Relaxed structures: HfZrTi2As2

Films of HfZrTi2As2 with (100) faces were cut to different thicknesses. Each has the bulk's composition, and bare surfaces. The in-plane lattice was held at the bulk's, and all atoms relaxed.

The (100) surface of HfZrTi2As2 (I4mm), 3.7 Å film, relaxed in r2SCAN:
12
Lattice="14.8073 0 0 0 3.7626 0 0 0 14.865" pbc="T T F"
Ti 12.129 0 6.233
As 14.006 1.881 6.193
As 10.309 1.881 6.34
Ti 4.865 0 6.577
Zr 2.09 1.881 6.788
Hf 7.338 1.881 6.862
Hf 14.741 0 8.003
Zr 9.494 0 8.077
Ti 12.269 1.881 8.288
As 2.906 0 8.525
Ti 4.725 1.881 8.632
As 6.602 0 8.672

The (100) surface of HfZrTi2As2 (I4mm), 3.7 Å film, relaxed in PBEsol:
12
Lattice="14.674 0 0 0 3.73 0 0 0 14.865" pbc="T T F"
Ti 12.023 0 6.224
As 13.889 1.865 6.198
As 10.201 1.865 6.324
Ti 4.8 0 6.621
Zr 2.092 1.865 6.798
Hf 7.275 1.865 6.875
Hf 14.612 0 7.99
Zr 9.429 0 8.067
Ti 12.138 1.865 8.244
As 2.864 0 8.541
Ti 4.685 1.865 8.641
As 6.552 0 8.667

The (100) surface of HfZrTi2As2 (I4mm), 5.6 Å film, relaxed in r2SCAN:
18
Lattice="14.8073 0 0 0 3.7626 0 0 0 16.73" pbc="T T F"
Ti 4.784 0 6.303
Ti 12.156 0 6.472
As 10.2 1.881 6.453
As 14.112 1.881 6.483
Zr 2.135 1.881 6.59
Hf 7.369 1.881 6.615
Hf 0.065 0 8.365
As 2.902 0 8.365
As 6.589 0 8.365
Zr 9.43 0 8.365
Ti 4.753 1.881 8.365
Ti 12.151 1.881 8.365
Zr 2.135 1.881 10.14
Hf 7.369 1.881 10.115
As 14.112 1.881 10.247
Ti 12.156 0 10.258
As 10.2 1.881 10.277
Ti 4.784 0 10.427

The (100) surface of HfZrTi2As2 (I4mm), 5.6 Å film, relaxed in PBEsol:
18
Lattice="14.674 0 0 0 3.73 0 0 0 16.73" pbc="T T F"
Ti 4.732 0 6.375
Ti 12.047 0 6.486
As 10.117 1.865 6.466
As 13.981 1.865 6.49
Zr 2.106 1.865 6.614
Hf 7.311 1.865 6.634
Hf 0.051 0 8.365
As 2.855 0 8.365
As 6.553 0 8.365
Zr 9.359 0 8.365
Ti 4.712 1.865 8.365
Ti 12.046 1.865 8.365
Zr 2.106 1.865 10.116
Hf 7.311 1.865 10.096
Ti 12.047 0 10.244
As 13.981 1.865 10.24
As 10.117 1.865 10.264
Ti 4.732 0 10.355

The (100) surface of HfZrTi2As2 (I4mm), 7.5 Å film, relaxed in r2SCAN:
24
Lattice="14.8073 0 0 0 3.7626 0 0 0 18.595" pbc="T T F"
Ti 12.143 0 6.341
As 10.181 1.881 6.37
As 14.114 1.881 6.374
Ti 4.801 0 6.46
Zr 2.124 1.881 6.603
Hf 7.374 1.881 6.662
Ti 12.152 1.881 8.216
Hf 0.023 0 8.256
Zr 9.479 0 8.298
As 2.867 0 8.4
Ti 4.762 1.881 8.421
As 6.647 0 8.46
As 14.051 1.881 10.135
Ti 12.166 0 10.174
As 10.271 1.881 10.195
Zr 2.075 1.881 10.297
Hf 7.427 1.881 10.339
Ti 4.748 0 10.379
Hf 14.778 0 11.933
Zr 9.528 0 11.992
Ti 12.204 1.881 12.135
As 2.777 0 12.225
As 6.71 0 12.221
Ti 4.74 1.881 12.254

The (100) surface of HfZrTi2As2 (I4mm), 7.5 Å film, relaxed in PBEsol:
24
Lattice="14.674 0 0 0 3.73 0 0 0 18.595" pbc="T T F"
Ti 12.037 0 6.363
As 10.097 1.865 6.382
As 13.985 1.865 6.389
Ti 4.751 0 6.504
Zr 2.11 1.865 6.643
Hf 7.309 1.865 6.693
Ti 12.042 1.865 8.234
Hf 0.015 0 8.265
Zr 9.4 0 8.298
As 2.831 0 8.415
Ti 4.717 1.865 8.432
As 6.593 0 8.469
As 13.93 1.865 10.126
Ti 12.054 0 10.163
As 10.168 1.865 10.18
Zr 2.063 1.865 10.297
Hf 7.352 1.865 10.33
Ti 4.705 0 10.361
Hf 14.646 0 11.902
Zr 9.447 0 11.952
Ti 12.088 1.865 12.091
As 2.76 0 12.213
As 6.648 0 12.206
Ti 4.7 1.865 12.232
